Relaxed surfaces of CaCu2O4 (I41/a)

Miller indices refer to the conventional cell with roughly a = 5.7 Å, c = 9.3 Å. A slab's termination, or an adsorbate's site, needn't be the most stable one. Unless it was free, the lattice is the bulk crystal's, which may come from another functional.

A (211) slab (10 Ca, 20 Cu and 40 O atoms), relaxed in r2SCAN with the first 21 atoms held:
70
Lattice="6.1908 0 0 -1.6948 10.0273 0 0 0 26.7574" pbc="T T F"
O 0.001 2.945 11.243
O 3.518 7.828 11.403
O 4.259 5.274 11.536
Ca 1.634 9.399 11.511
O 2.148 1.496 11.861
Cu 0.934 3.98 12.434
O -0.28 6.464 13.007
O 3.799 2.686 13.333
Ca 4.729 8.588 13.357
O 4.541 0.133 13.465
O 1.866 5.015 13.625
Cu 2.248 1.768 13.665
Cu 5.343 1.768 13.665
Cu 1.401 6.782 13.665
O 0.935 8.548 13.706
O -0.045 3.403 13.866
O 0.697 0.85 13.998
Ca 4.263 4.975 13.973
O 3.081 7.099 14.323
Cu 1.867 9.583 14.896
O 2.348 2.039 15.469
O 5.054 4.189 7.726
Cu 3.569 3.234 7.959
O 2.642 4.9 7.975
O 0.196 1.443 8.396
Cu 4.266 5.631 8.506
O -0.72 8.902 8.511
Ca 1.225 7.434 8.583
Cu 1.756 0.527 8.687
Cu 4.886 0.603 8.825
O 3.501 7.218 8.909
O 1.66 9.665 8.897
O 2.565 2.157 8.969
Ca 0.759 3.739 9.047
O -0.339 5.918 9.358
Cu 4.488 8.365 9.955
O 4.946 0.875 10.633
O 1.179 7.13 10.899
Ca 3.759 2.972 11.034
O 1.919 4.551 10.997
O -0.755 9.437 11.124
Cu 0.465 1.173 11.217
Cu -0.369 6.198 11.197
Cu 2.727 6.19 11.189
Ca 1.186 4.166 15.835
O 4.748 8.275 15.765
O -0.707 5.721 15.933
O 4.48 0.593 16.091
Cu 4.016 2.357 16.12
Cu 0.096 7.359 16.128
Cu 3.196 7.381 16.138
O 3.553 4.126 16.169
O 0.91 8.992 16.318
Ca 0.714 0.508 16.51
O 1.649 6.44 16.454
O 5.725 2.668 16.705
Cu 4.483 5.17 17.375
O 3.311 7.667 17.949
O 1.95 1.372 18.288
Ca 2.024 9.818 18.332
O 1.125 3.855 18.409
Cu -0.388 2.894 18.487
O -0.74 6.193 18.526
Cu 2.709 2.962 18.622
Cu -1.15 7.976 18.586
O 4.469 9.658 18.558
O 3.473 4.626 18.791
Ca 1.579 6.196 18.779
O 4.292 2.096 18.928
O 0.546 8.224 19.125

A (110) slab (12 Ca, 24 Cu and 48 O atoms), relaxed in r2SCAN:
84
Lattice="8.068 0 0 0 9.3922 0 0 0 27.122" pbc="T T F"
Ca 2.704 1.138 7.737
O 1.657 3.102 7.841
O 5.468 7.795 7.85
O 4.15 5.294 7.96
O 0.639 0.646 8.073
Cu 0.048 2.332 8.485
Cu 3.916 7.032 8.469
Cu 6.114 9.285 8.55
Cu 2.178 4.666 8.565
O 6.463 1.646 8.928
O 3.3 8.695 8.945
O 7.487 3.981 8.999
O 2.373 6.35 9.14
Ca 5.147 3.683 9.49
Ca 0.943 8.21 9.573
O 3.567 1.681 9.815
O 7.609 6.338 9.979
O 6.733 8.678 10.125
O 2.699 3.981 10.225
Cu 4.019 0.02 10.482
Cu 6.035 7.034 10.536
Cu 2.023 2.348 10.594
Cu 0.025 4.684 10.569
O 1.351 0.691 11.003
O 5.351 5.426 11.031
O 4.465 7.766 11.162
O 0.477 3.042 11.254
Ca 7.062 1.203 11.53
Ca 3.002 5.892 11.575
O 5.588 3.076 11.841
O 1.529 7.753 11.884
O 4.714 0.722 12.02
O 0.673 5.395 12.133
Cu 4.047 2.357 12.52
Cu 6.055 4.701 12.559
Cu 8.06 7.038 12.569
Cu 2.015 9.387 12.551
O 3.374 3.986 13.027
O 7.384 8.681 13.024
O 2.51 1.638 13.209
O 6.517 6.333 13.251
Ca 5.028 8.223 13.529
Ca 1.023 3.527 13.593
O 7.602 1.636 13.871
O 3.541 6.334 13.913
O 6.735 3.985 14.098
O 2.677 8.683 14.095
Cu 8.064 0.005 14.563
Cu 6.058 2.342 14.553
Cu 4.036 4.69 14.571
Cu 2.004 7.053 14.602
O 5.378 0.699 14.989
O 1.337 5.418 15.102
O 4.522 3.057 15.238
O 0.463 7.772 15.281
Ca 3.049 1.195 15.547
Ca 7.057 5.899 15.592
O 5.574 7.738 15.868
O 1.585 3.07 15.96
O 0.7 0.73 16.091
O 4.7 5.387 16.118
Cu 4.028 7.044 16.528
Cu 0.016 2.338 16.586
Cu 2.032 4.716 16.64
Cu 6.026 9.38 16.553
O 3.351 8.678 16.897
O 7.386 3.982 16.997
O 6.51 1.642 17.143
O 2.484 6.377 17.307
Ca 5.108 3.514 17.549
Ca 0.904 8.379 17.632
O 3.678 1.654 17.982
O 6.632 8.677 18.123
O 2.751 3.999 18.177
O 7.656 6.342 18.194
Cu 8.005 4.589 18.572
Cu 6.003 7.028 18.637
Cu 3.873 9.362 18.557
Cu 2.135 2.336 18.653
O 5.412 5.342 19.049
O 1.901 0.598 19.162
O 0.583 3.099 19.272
O 4.394 7.798 19.281
Ca 3.347 5.834 19.385

A (211) slab (10 Ca, 20 Cu and 40 O atoms), relaxed in r2SCAN with the first 27 atoms held:
70
Lattice="6.1908 0 0 -1.6948 10.0273 0 0 0 27.005" pbc="T T F"
Cu 3.562 2.801 11.536
O 2.348 5.285 12.109
O 0.237 1.507 12.434
Ca 1.167 7.409 12.459
O -0.717 8.981 12.566
O 4.495 3.837 12.726
Cu 1.781 0.589 12.767
Cu 4.877 0.589 12.767
Cu 4.029 5.603 12.767
O 3.563 7.369 12.807
O 2.584 2.225 12.967
Ca 0.7 3.796 13.074
O 1.631 9.698 13.099
O -0.481 5.921 13.425
Cu 4.496 8.404 13.998
O 4.977 0.861 14.571
Ca 3.796 2.985 14.921
O 1.17 7.11 14.896
O 1.912 4.557 15.028
Cu 0.467 1.179 15.229
Cu -0.381 6.192 15.229
Cu 2.715 6.192 15.229
O -0.762 9.439 15.188
O 0.001 2.945 15.269
O 3.518 7.828 15.429
Ca 1.634 9.399 15.537
O 4.259 5.274 15.561
O 2.763 0.257 7.44
O 1.886 7.745 7.594
O 0.957 2.695 7.832
Ca 3.812 6.427 7.767
Cu 2.637 9.432 7.812
Cu 0.719 4.388 7.907
O -0.073 6.017 7.922
Cu -0.44 9.526 7.938
O 5.095 1.009 8.076
O 4.236 8.574 8.075
Ca 3.251 2.379 8.257
O 2.412 4.696 8.467
Cu 0.887 7.199 9.015
O -0.298 9.701 9.734
Ca 0.173 1.798 9.927
O 3.838 5.966 10.036
O 4.542 3.384 10.081
O 1.871 8.225 10.209
Cu -0.811 5.013 10.298
Cu 2.31 5.008 10.306
Cu 1.406 9.991 10.331
O 2.62 1.732 10.38
O -0.034 6.652 10.495
O 0.743 4.091 10.581
Ca 4.251 8.25 10.671
O 4.777 0.294 10.971
O 2.136 1.547 15.86
Cu 0.947 3.96 16.468
O -0.237 6.392 17.055
O 3.835 2.689 17.333
Ca 4.706 8.523 17.391
O 4.609 0.1 17.545
O 1.935 4.946 17.626
Cu 2.284 1.78 17.69
Cu 5.375 1.779 17.74
Cu 1.492 6.689 17.707
O 0.926 8.403 17.823
O -0.023 3.399 17.898
Ca 4.243 4.947 17.9
O 0.735 0.852 17.993
O 3.182 7.007 18.254
Cu 1.555 9.815 18.669
O 2.945 1.361 19.357

A (001) slab (6 Ca, 12 Cu and 24 O atoms), relaxed in r2SCAN:
42
Lattice="5.7049 0 0 0 5.7049 0 0 0 29.1084" pbc="T T F"
Cu 2.782 4.279 8.122
O 3.663 0.127 8.241
O 1.9 2.726 8.242
Ca 5.635 1.426 8.706
O 4.211 3.288 8.908
O 1.353 5.27 8.908
Cu 2.801 0.157 9.87
Cu 2.764 2.696 9.87
O 4.41 0.616 10.59
O 1.155 2.236 10.59
Ca 5.635 4.279 10.946
O 3.629 2.979 11.466
O 1.937 5.578 11.466
Cu 1.326 1.423 12.22
Cu 4.241 1.43 12.22
O 0.732 3.005 12.914
O 4.837 5.553 12.913
Ca 2.784 4.279 13.358
O 1.503 0.615 13.851
O 4.066 2.238 13.851
Cu 5.637 0.001 14.554
Cu 5.637 2.853 14.554
O 1.503 3.468 15.257
O 4.066 5.091 15.257
Ca 2.784 1.427 15.751
O 0.732 0.153 16.195
O 4.837 2.701 16.195
Cu 1.326 4.276 16.888
Cu 4.241 4.282 16.888
O 3.629 0.127 17.642
O 1.937 2.726 17.642
Ca 5.635 1.426 18.163
O 4.41 3.468 18.519
O 1.155 5.089 18.518
Cu 2.801 3.01 19.239
Cu 2.764 5.548 19.238
O 4.211 0.436 20.2
O 1.353 2.417 20.2
Ca 5.635 4.279 20.402
O 3.663 2.979 20.867
O 1.9 5.579 20.866
Cu 2.782 1.426 20.986

A (101) slab (6 Ca, 12 Cu and 24 O atoms), relaxed in r2SCAN with the first 16 atoms held:
42
Lattice="5.7049 0 0 -2.8525 5.4945 0 0 0 29.0742" pbc="T T F"
O 0.614 2.592 11.812
O 0.141 4.991 12.386
O 3.467 3.808 12.551
Ca 4.279 1.529 12.671
Cu -1.426 5.28 13.28
Ca 1.426 3.536 13.89
O 2.238 1.258 14.01
O 5.564 0.074 14.174
O -0.614 2.473 14.748
O 0.141 4.726 15.562
Cu 0 1.052 15.718
Cu 2.852 1.052 15.718
Cu -1.426 3.799 15.718
O 2.712 2.873 15.874
O -2.238 5.125 16.688
O 0.141 2.03 17.262
O 3.031 2.391 7.62
O 0.683 1.157 7.804
Ca -1.612 4.459 7.977
Cu 1.457 2.666 8.425
Ca 4.329 1.084 9.034
O 2.163 4.232 9.144
O -0.161 3.067 9.255
O -0.597 5.437 9.874
O 2.992 2.203 10.714
Cu 1.431 1.268 10.845
Cu 0.002 4.014 10.83
Cu 2.829 4.024 10.852
O -0.139 0.347 11.019
O 3.462 0.839 17.428
Ca 1.425 4.088 17.519
Cu 4.267 2.32 18.117
O -0.65 3.846 18.79
Ca 1.386 0.593 18.87
O 2.658 2.589 18.936
O 2.226 5.023 19.723
O 0.063 1.846 20.465
Cu 2.751 3.493 20.512
Cu -0.111 3.614 20.505
Cu 4.262 0.845 20.696
O -0.128 5.356 20.869
O 3.491 2.275 21.505

A (211) slab (20 Ca, 40 Cu and 80 O atoms), relaxed in r2SCAN:
140
Lattice="10.1695 0 0 2.0635 12.2085 0 0 0 27.3305" pbc="T T F"
O 5.399 6.603 7.754
O 6.577 8.819 7.927
Cu 4.812 8.267 7.952
O 5.922 2.899 8.164
O 2.404 5.666 8.418
O 3.439 11.782 8.41
Ca 8.093 3.592 8.537
Cu 6.978 7.079 8.509
O 10.966 11.377 8.522
O 9.939 5.327 8.551
Ca 9.159 9.789 8.589
Cu 5.856 1.198 8.737
Cu 1.269 4.266 8.729
Cu 2.296 10.371 8.692
O 4.085 1.005 8.77
O 7.688 1.336 8.813
Cu 0.858 1.209 8.857
Ca 4.589 4.579 8.909
Cu 1.799 7.265 8.852
O 8.654 7.56 8.933
O 11.314 8.945 8.908
O 3.768 9.299 8.936
O 10.306 2.85 8.954
O 2.684 3.215 9.011
Ca 5.635 11.004 9.102
O 6.964 5.469 9.336
O 7.948 11.637 9.357
Cu 8.552 0.241 9.959
Cu 9.572 6.377 9.992
O 1.038 1.059 10.646
O 2.111 7.192 10.633
Ca 3.375 1.889 10.821
O 7.874 3.739 10.891
O 8.879 9.849 10.887
O 5.229 3.46 10.995
Ca 4.368 7.99 11.021
O 6.217 9.557 10.983
Cu 6.694 2.372 11.195
O 10.476 5.284 11.167
Cu 2.134 5.443 11.201
Cu 7.2 5.42 11.16
O 3.958 5.604 11.191
Cu 7.698 8.476 11.18
O 11.483 11.351 11.161
Cu 3.125 11.531 11.232
Cu 8.224 11.533 11.185
O 4.946 11.708 11.257
O 8.174 1.313 11.397
O 9.184 7.427 11.446
O 5.529 1.008 11.534
Ca 10.032 2.946 11.518
O 6.525 7.103 11.461
Ca 11.039 9.038 11.546
O 2.165 3.736 11.851
O 3.164 9.827 11.881
Cu 4.81 4.52 12.409
Cu 5.832 10.619 12.431
O 7.446 5.305 12.974
O 8.482 11.399 12.997
O 3.05 1.906 13.32
Ca 8.707 0.012 13.365
Ca 9.73 6.121 13.365
O 4.082 8.018 13.359
O 0.406 1.613 13.466
O 1.437 7.708 13.485
O 5.666 3.43 13.613
Cu 2.41 3.589 13.645
O 6.697 9.519 13.614
Cu 1.884 0.541 13.665
Cu 7.485 3.599 13.659
O 9.305 3.771 13.716
Cu 2.916 6.645 13.665
Cu 3.422 9.701 13.686
Cu 8.517 9.692 13.671
O 10.336 9.86 13.718
O 4.395 5.583 13.845
O 5.426 11.678 13.865
Ca 5.231 1.07 13.966
O 1.751 5.273 13.971
Ca 6.272 7.169 13.966
O 2.782 11.385 14.01
O 7.519 1.892 14.334
O 8.556 7.985 14.357
Cu 10.17 2.672 14.9
Cu 11.191 8.77 14.922
O 2.669 3.463 15.449
O 3.668 9.555 15.48
O 8.41 0.074 15.796
Ca 4.963 4.252 15.785
Ca 5.969 10.345 15.813
O 6.818 5.863 15.885
O 9.477 6.187 15.869
O 7.827 11.977 15.933
O 0.886 1.582 16.074
Cu 2.707 1.759 16.099
Cu 7.778 1.757 16.145
O 1.874 7.686 16.14
Cu 3.698 7.848 16.129
Cu 9.307 10.918 16.136
O 4.518 1.94 16.17
Cu 8.304 4.815 16.151
Cu 8.802 7.87 16.171
O 5.526 8.007 16.163
O 9.784 3.733 16.348
Ca 1.464 5.3 16.31
O 10.773 9.831 16.335
O 7.123 3.441 16.444
O 8.128 9.551 16.439
Ca 2.457 11.401 16.509
O 2.731 0.023 16.684
O 3.721 6.099 16.698
Cu 6.43 6.914 17.338
Cu 5.386 0.841 17.371
O 8.054 1.654 17.973
O 9.038 7.821 17.995
Ca 10.366 2.286 18.228
O 3.148 10.075 18.32
O 2.064 3.991 18.394
O 4.688 4.345 18.422
O 7.348 5.731 18.397
Ca 11.413 8.711 18.421
O 5.696 10.441 18.377
Cu 4.033 6.026 18.479
O 8.314 11.955 18.517
Cu 4.975 12.082 18.473
O 9.853 0.077 18.561
Cu 3.536 2.92 18.638
Cu 4.563 9.024 18.602
Cu 10.146 12.092 18.594
Ca 6.843 3.502 18.741
O 5.035 1.914 18.808
Cu 9.024 6.211 18.822
O 6.063 7.963 18.779
Ca 7.908 9.699 18.793
O 2.394 1.508 18.921
O 3.428 7.624 18.913
O 10.079 10.391 19.166
O 9.425 4.472 19.404
Cu 1.02 5.024 19.379
O 10.603 6.688 19.577
